Relaxed surfaces of GeAs4Te7 (P-3m1)

Miller indices refer to the conventional cell with roughly a = 4.1 Å, c = 23.5 Å. A slab's termination, or an adsorbate's site, needn't be the most stable one. Unless it was free, the lattice is the bulk crystal's, which may come from another functional.

A (0001) slab (4 As, 1 Ge and 7 Te atoms), relaxed in r2SCAN+rVV10 with the first 6 atoms held:
12
Lattice="4.0763 0 0 -2.0382 3.5302 0 0 0 34.4285" pbc="T T F"
As 2.038 1.177 12.372
Te 0 2.353 13.953
Te 0 0 16.961
As 2.038 1.177 18.523
Te 0 2.353 20.384
Ge 0 0 22.13
Te 2.038 1.177 7.141
As 0 2.353 8.713
Te 0 0 10.55
Te 2.038 1.177 23.864
As 0 2.353 25.733
Te 0 0 27.283

A (0001) slab (8 As, 2 Ge and 14 Te atoms), relaxed in r2SCAN+rVV10:
24
Lattice="4.0763 0 0 0 7.0604 0 0 0 37.4357" pbc="T T F"
Ge 0 7.001 7.337
Te 2.038 1.164 8.73
Te 0 4.692 8.726
As 2.038 5.806 10.392
As 0 2.24 10.927
Te 2.038 3.573 12.217
Te 0 6.98 12.168
Te 2.038 1.169 15.243
Te 0 4.73 15.327
As 0 2.38 16.712
As 2.038 5.84 17.022
Te 2.038 3.536 18.683
Te 0 7.054 18.752
As 0 4.751 20.413
As 2.038 1.15 20.724
Te 2.038 5.86 22.109
Te 0 2.361 22.193
Te 0 7.018 25.219
Te 2.038 3.611 25.268
As 2.038 1.29 26.509
As 0 4.785 27.044
Te 0 2.366 28.706
Te 2.038 5.899 28.709
Ge 2.038 3.59 30.099

A (10-13) slab (32 As, 8 Ge and 56 Te atoms), relaxed in r2SCAN+rVV10 with the first 34 atoms held:
96
Lattice="8.1527 0 0 2.0382 25.4809 0 0 0 27.1034" pbc="T T F"
Te 4.076 3.524 11.373
Te 8.153 3.524 11.373
As 2.038 23.87 11.614
As 6.115 23.87 11.614
Te 4.076 21.688 11.911
Te 8.153 21.688 11.911
Ge 2.038 19.612 12.256
Ge 6.115 19.612 12.256
Te 4.076 17.535 12.601
Te 8.153 17.535 12.601
As 2.038 15.354 12.898
As 6.115 15.354 12.898
Te 2.038 10.219 13.139
Te 6.115 10.219 13.139
Te 4.076 13.443 13.318
Te 8.153 13.443 13.318
As 4.076 8.291 13.552
As 8.153 8.291 13.552
Te 2.038 6.138 13.861
Te 6.115 6.138 13.861
As 4.076 3.984 14.171
As 8.153 3.984 14.171
Te 2.038 24.313 14.404
Te 6.115 24.313 14.404
Te 2.038 2.056 14.584
Te 6.115 2.056 14.584
As 4.076 22.403 14.825
As 8.153 22.403 14.825
Te 2.038 20.221 15.122
Te 6.115 20.221 15.122
Ge 4.076 18.145 15.467
Ge 8.153 18.145 15.467
Te 2.038 16.068 15.812
Te 6.115 16.068 15.812
As 8.145 10.894 7.349
Te 1.981 9.209 7.394
Te 6.174 9.193 7.382
As 8.133 7.155 7.945
Te 8.164 1.891 8.02
As 4.07 6.651 8.033
Te 4.072 1.95 8.116
Te 2.008 4.986 8.201
Te 6.148 4.994 8.196
As 2.043 0.205 8.628
As 6.116 0.248 8.622
Te 2.036 23.235 8.661
Te 6.124 23.239 8.666
Ge 8.153 21.363 9.188
Ge 4.081 21.509 9.163
Te 2.033 19.089 9.483
Te 6.126 19.101 9.473
Te 4.083 11.744 9.945
Te 8.153 11.687 9.944
As 8.155 17.283 9.937
As 4.077 16.855 9.994
Te 2.065 15.012 10.21
Te 6.097 15.008 10.211
As 2.172 9.894 10.28
As 6.01 9.902 10.321
Te 4.079 7.584 10.513
Te 8.15 7.554 10.565
As 1.947 5.432 11.057
As 6.199 5.463 11.064
Te 2.025 0.334 11.314
Te 6.123 0.334 11.312
As 4.076 13.866 16.117
Te 4.065 8.859 16.184
Te 8.156 8.776 16.263
As 8.119 13.859 16.274
Te 2.03 11.95 16.414
Te 6.128 11.933 16.402
As 6.072 6.999 16.749
As 1.858 6.613 16.827
Te 8.115 4.698 17.024
As 6.083 2.153 17.288
As 1.953 2.293 17.264
Te 4.071 4.783 17.263
Te 4.066 22.758 17.512
Te 8.16 22.77 17.513
Te 8.154 0.49 17.749
As 2.022 20.914 17.719
Te 4.054 0.523 17.803
As 6.106 20.485 17.783
Te 4.081 18.674 18.241
Te 8.146 18.667 18.243
Ge 6.084 16.401 18.527
Ge 2.043 16.243 18.552
Te 8.134 14.488 19.037
As 6.066 11.921 19.081
As 2.062 11.979 19.08
Te 4.077 14.516 19.064
Te 6.162 7.395 19.395
Te 4.054 10.148 19.448
Te 1.944 7.223 19.459
Te 8.153 10.273 19.55
As 4.104 5.749 19.717

A (10-14) slab (16 As, 4 Ge and 28 Te atoms), relaxed in r2SCAN+rVV10 with the first 24 atoms held:
48
Lattice="4.0763 0 0 0 27.1387 0 0 0 23.9545" pbc="T T F"
Te 2.038 2.577 10.145
Te 0 14.034 10.235
As 0 0.63 10.336
As 2.038 12.071 10.417
Te 2.038 25.568 10.373
As 2.038 7.72 10.523
Te 0 9.896 10.47
Ge 0 23.465 10.47
As 0 19.161 10.603
Te 2.038 21.362 10.567
Te 0 5.758 10.705
Te 2.038 17.214 10.795
Te 0 0.74 13.159
Te 2.038 12.197 13.25
As 0 10.234 13.432
Te 0 23.731 13.388
As 2.038 25.932 13.351
As 0 5.884 13.537
Te 2.038 8.059 13.485
Ge 2.038 21.628 13.485
As 2.038 17.324 13.618
Te 0 19.526 13.581
Te 2.038 3.921 13.719
Te 0 15.377 13.81
Te 0 0.319 7.299
Te 0 4.631 7.302
Te 2.038 15.956 7.285
Te 2.038 11.752 7.412
As 2.038 2.849 7.491
As 0 14.179 7.568
Ge 2.038 25.636 7.627
Te 0 23.245 7.658
As 0 9.837 7.802
Te 2.038 7.659 7.855
Te 0 19.136 7.9
As 2.038 21.211 7.901
Te 0 10.295 16.099
As 0 23.882 16.053
Te 2.038 25.957 16.055
As 2.038 8.118 16.153
Ge 0 19.457 16.327
Te 2.038 21.848 16.297
As 2.038 3.776 16.387
Te 0 6.203 16.542
As 0 15.105 16.464
Te 0 1.999 16.669
Te 2.038 13.323 16.653
Te 2.038 17.636 16.656

A (10-12) slab (32 As, 8 Ge and 56 Te atoms), relaxed in r2SCAN+rVV10 with the first 36 atoms held:
96
Lattice="8.1527 0 0 0 24.2273 0 0 0 27.7679" pbc="T T F"
As 2.038 19.063 11.707
As 6.115 19.063 11.707
Te 0 7.135 11.764
Te 4.076 7.135 11.764
Te 2.038 3.916 12.013
Te 6.115 3.916 12.013
Te 0 17.225 12.378
Te 4.076 17.225 12.378
Te 2.038 14.006 12.627
Te 6.115 14.006 12.627
As 0 2.078 12.684
As 4.076 2.078 12.684
As 0 12.15 13.292
As 4.076 12.15 13.292
Te 2.038 24.182 13.267
Te 6.115 24.182 13.267
Te 2.038 10.056 13.884
Te 6.115 10.056 13.884
Ge 0 22.17 13.884
Ge 4.076 22.17 13.884
As 0 7.962 14.476
As 4.076 7.962 14.476
Te 2.038 20.157 14.501
Te 6.115 20.157 14.501
Te 2.038 6.107 15.141
Te 6.115 6.107 15.141
As 0 18.034 15.084
As 4.076 18.034 15.084
Te 0 2.887 15.39
Te 4.076 2.887 15.39
Te 2.038 16.196 15.755
Te 6.115 16.196 15.755
Te 0 12.977 16.004
Te 4.076 12.977 16.004
As 2.038 1.049 16.061
As 6.115 1.049 16.061
Te 2.044 12.193 7.144
Ge 0.006 24.201 7.199
Te 1.967 22.356 7.706
Te 6.188 22.371 7.7
As 0.184 10.324 7.906
As 3.875 10.344 7.901
Te 2.035 8.441 8.264
Te 6.134 8.068 8.436
As 0.008 20.606 8.482
As 4.08 19.879 8.646
Te 0.016 5.193 8.734
Te 4.068 5.211 8.737
Te 2.002 18.293 9.054
Te 6.143 18.261 9.078
Te 8.147 15.138 9.179
Te 4.064 15.209 9.273
As 2.054 3.498 9.374
As 6.111 3.548 9.371
Te -0.001 1.041 9.757
Te 4.075 1.037 9.773
As 2.043 13.4 9.813
As 6.104 13.6 9.94
Ge 2.081 23.448 10.336
Ge 6.073 23.443 10.324
Te 0.002 11.074 10.437
Te 4.07 11.071 10.44
As 6.121 8.838 10.932
Te 4.08 21.146 11.02
Te 8.152 21.174 11.144
As 2.042 9.203 11.26
As 6.118 10.909 16.508
Te 4.075 23.166 16.624
Te 0.003 23.193 16.748
As 2.044 11.274 16.836
Te 4.078 9.038 17.331
Te 8.146 9.041 17.328
Ge 1.997 20.896 17.444
Ge 6.158 20.892 17.432
As 2.027 6.512 17.828
As 6.12 6.713 17.955
Te 4.076 19.071 18.011
Te 8.151 19.076 17.995
As 2.035 16.564 18.397
As 6.13 16.614 18.394
Te 8.141 4.903 18.495
Te 4.071 4.975 18.589
Te 6.078 1.819 18.714
Te 2.066 1.851 18.689
Te 4.092 14.92 19.034
Te 8.145 14.901 19.031
As 0.004 0.233 19.122
Te 2.058 12.044 19.332
As 4.084 23.733 19.286
Te 6.111 11.671 19.504
As 4.26 9.788 19.862
As 7.951 9.768 19.867
Te 2.112 21.969 20.068
Te 6.043 21.983 20.062
Te 6.121 7.919 20.624
Ge 4.083 20.139 20.569
